Relaxed point defects in LaOF (P4/nmm)

Each is one defect in a periodic cell, named by the atoms that it adds and removes. Nearby atoms may have rearranged, and its site needn't be the most stable one. Unless it was free, the lattice is the bulk crystal's, which may come from another functional.

One F vacancy (F15La16O16, charge +1), loosely relaxed in r2SCAN:
47
Lattice="0 8.1528 -5.8262 8.1528 0 -5.8262 -8.1528 0 -5.8262" pbc="T T T"
F -1.017 5.095 -14.564
F 1.142 7.261 -14.57
La -1.036 3.07 -12.929
La 3.057 7.024 -12.855
La -1.005 7.123 -12.93
La -5.101 7.162 -12.893
O 0.982 3.054 -11.684
O -1.021 5.099 -11.654
O -3.025 7.143 -11.68
O -3.068 3.097 -11.632
O -5.097 5.139 -11.613
O 3.058 5.054 -11.612
O 1.026 7.095 -11.635
O 5.09 7.097 -11.63
La 0.903 1.022 -10.46
La -3.043 5.115 -10.377
La 1.005 5.083 -10.378
La 5.108 5.08 -10.375
F -1.05 1.018 -8.783
F 1.142 2.934 -8.75
F 4.979 2.942 -8.742
F -3.057 3.065 -8.742
F -5.1 5.069 -8.699
F -1.017 5.096 -8.741
F 3.052 5.122 -8.699
F 1.019 7.14 -8.743
F 5.095 7.136 -8.741
F -3.178 7.26 -8.74
La -5.095 3.033 -7.068
La -1.005 3.072 -7.107
La -1.032 7.123 -7.104
La 3.056 3.167 -7.035
O 3.056 1.021 -5.956
O -0.972 1.022 -5.871
O 7.083 1.021 -5.87
O -3.021 3.051 -5.854
O 0.98 7.14 -5.853
O 1.025 3.095 -5.806
O -1.022 5.097 -5.826
O -5.097 1.022 -5.696
La -2.942 1.02 -4.628
La 1.045 1.017 -4.589
La 5.068 1.023 -4.59
La 1.002 5.112 -4.551
F -0.994 1.017 -2.955
F 3.059 1.018 -2.915
F 1.02 3.057 -2.916

One F vacancy (F15La16O16, charge -1), relaxed in r2SCAN:
47
Lattice="0 8.1528 -5.8262 8.1528 0 -5.8262 -8.1528 0 -5.8262" pbc="T T T"
F 0.955 7.078 -14.571
La -1.022 3.05 -12.905
La -5.096 7.134 -12.9
La -1.016 7.142 -12.906
La 3.058 7.169 -12.941
O 1.02 3.059 -11.653
O -1.02 5.097 -11.653
O -3.058 7.134 -11.657
O 1.019 7.134 -11.659
O 5.093 7.138 -11.661
O -5.098 5.116 -11.645
O 3.058 5.08 -11.646
La 1.052 1.021 -10.366
La -3.066 5.098 -10.407
La 1.026 5.097 -10.403
La 5.087 5.095 -10.404
F -1.036 1.02 -8.742
F -3.061 3.065 -8.743
F 0.959 3.122 -8.74
F 5.165 3.125 -8.748
F -5.101 5.083 -8.738
F -1.017 5.093 -8.741
F 3.056 5.111 -8.738
F 7.136 5.095 -8.739
F -2.995 7.069 -8.746
F 1.018 7.141 -8.742
F 5.096 7.136 -8.743
La 3.052 3.025 -7.115
La -5.096 3.058 -7.073
La -1.018 3.052 -7.081
La -1.022 7.143 -7.079
O -5.095 1.02 -5.85
O -0.999 1.021 -5.836
O 3.053 1.024 -5.801
O 7.114 1.021 -5.833
O -3.058 3.057 -5.83
O 1.015 3.06 -5.831
O 5.094 3.057 -5.836
O -1.022 5.098 -5.826
O 1.019 7.132 -5.828
La 1.017 1.022 -4.582
La 5.093 1.022 -4.583
La 1.024 5.099 -4.576
La -3.09 1.021 -4.543
F -1.007 1.015 -2.915
F 3.058 1.017 -2.913
F 1.02 3.057 -2.915

One F vacancy (F15La16O16, charge -3, atomic moments summing to 0.9 μB), loosely relaxed in r2SCAN:
47
Lattice="0 8.1528 -5.8262 8.1528 0 -5.8262 -8.1528 0 -5.8262" pbc="T T T"
F -1.013 5.095 -14.566
F 0.871 7.024 -14.575
F -3.055 7.134 -14.563
La 3.07 7.234 -13.002
La -1.038 3.026 -12.889
La -5.096 7.13 -12.882
La -1.015 7.159 -12.89
O 1.004 3.068 -11.677
O -1.022 5.1 -11.652
O 3.056 5.123 -11.693
O -3.045 7.131 -11.671
O 1.014 7.132 -11.656
O -0.996 1.021 -11.601
O -3.05 3.074 -11.626
O 5.1 7.119 -11.627
La -3.091 5.115 -10.414
La 1.044 5.084 -10.422
La 5.063 5.08 -10.412
La 1.126 1.019 -10.325
F -5.102 5.022 -8.753
F 3.051 5.167 -8.753
F 1.015 7.138 -8.751
F -1.079 1.02 -8.714
F -3.057 3.065 -8.734
F 0.877 3.177 -8.744
F 5.233 3.217 -8.73
F -1.014 5.092 -8.74
F -2.913 6.983 -8.738
La 3.071 2.962 -7.176
La -1.015 3.036 -7.062
La -5.095 3.063 -7.054
La -1.039 7.168 -7.062
O -5.102 1.021 -5.946
O 3.056 5.071 -5.869
O 1.004 7.124 -5.854
O -1.032 1.021 -5.794
O -3.045 3.061 -5.84
O 1.013 3.062 -5.828
O -1.022 5.097 -5.824
O 3.045 1.022 -5.742
La 1.014 1.021 -4.596
La 5.094 1.021 -4.601
La 1.045 5.111 -4.595
La -3.172 1.018 -4.464
F -0.936 1.02 -2.905
F 3.061 1.017 -2.927
F 1.018 3.06 -2.922

One F vacancy (F15La16O16, charge -2, atomic moments summing to 0.5 μB), relaxed in r2SCAN:
47
Lattice="0 8.1528 -5.8262 8.1528 0 -5.8262 -8.1528 0 -5.8262" pbc="T T T"
F -1.018 5.095 -14.555
F 0.896 7.073 -14.534
La 3.055 7.163 -12.975
La -1.015 3.047 -12.887
La -5.096 7.13 -12.891
La -1.025 7.145 -12.889
O 1.009 3.062 -11.668
O 3.057 5.115 -11.672
O -3.045 7.127 -11.673
O 1.018 7.132 -11.652
O 5.09 7.135 -11.656
O -1.02 5.096 -11.633
La 1.132 1.019 -10.351
La -3.084 5.12 -10.4
La 1.043 5.074 -10.399
La 5.069 5.076 -10.398
F -1.048 1.02 -8.727
F -3.054 3.063 -8.747
F 0.899 3.128 -8.706
F 5.221 3.132 -8.712
F -5.097 5.038 -8.735
F -1.019 5.094 -8.73
F 3.056 5.15 -8.736
F -2.931 7.067 -8.713
F 1.016 7.138 -8.748
F 5.099 7.136 -8.749
La -1.025 3.049 -7.06
La 3.055 3.033 -7.146
La -5.095 3.064 -7.065
La -1.016 7.145 -7.062
O -5.092 1.022 -5.982
O -1.008 1.021 -5.821
O 3.053 1.023 -5.84
O 7.121 1.021 -5.818
O -3.047 3.064 -5.842
O 1.017 3.061 -5.824
O 5.092 3.059 -5.828
O -1.021 5.099 -5.805
O 3.056 5.081 -5.846
O 1.005 7.128 -5.846
La 1.016 1.021 -4.589
La 5.095 1.021 -4.59
La 1.044 5.122 -4.57
La -3.168 1.018 -4.524
F 3.059 1.017 -2.967
F -1 1.018 -2.904
F 1.016 3.059 -2.919

One F vacancy (F15La16O16, atomic moments summing to 0.3 μB), loosely relaxed in r2SCAN:
47
Lattice="0 8.1528 -5.8262 8.1528 0 -5.8262 -8.1528 0 -5.8262" pbc="T T T"
F 1.015 7.132 -14.568
La -1.02 3.062 -12.911
La -5.097 7.141 -12.906
La -1.019 7.133 -12.912
La 3.058 7.125 -12.919
O 1.013 3.056 -11.659
O -5.096 5.104 -11.652
O -1.02 5.098 -11.653
O 3.057 5.093 -11.652
O -3.053 7.136 -11.66
O 1.022 7.129 -11.654
O 5.093 7.129 -11.653
La 1.004 1.022 -10.389
La -3.055 5.097 -10.398
La 1.016 5.097 -10.398
La 5.097 5.097 -10.398
F -1.033 1.017 -8.747
F -3.057 3.062 -8.741
F 1.01 3.068 -8.741
F 5.102 3.067 -8.742
F -5.097 5.084 -8.736
F -1.02 5.095 -8.742
F 3.055 5.106 -8.736
F 7.135 5.094 -8.742
F -3.054 7.132 -8.742
F 1.018 7.138 -8.742
F 5.096 7.135 -8.742
La -5.096 3.053 -7.08
La -1.02 3.061 -7.085
La 3.055 3.07 -7.093
La -1.02 7.132 -7.086
O -5.098 1.022 -5.803
O -1.013 1.021 -5.831
O 3.056 1.022 -5.85
O 7.125 1.021 -5.83
O -3.052 3.055 -5.832
O 1.02 3.064 -5.827
O 5.092 3.063 -5.828
O -1.02 5.098 -5.827
O 1.012 7.138 -5.832
La -3.046 1.019 -4.565
La 1.025 1.02 -4.577
La 5.088 1.021 -4.577
La 1.016 5.097 -4.572
F -1.01 1.018 -2.921
F 3.058 1.018 -2.915
F 1.018 3.06 -2.916
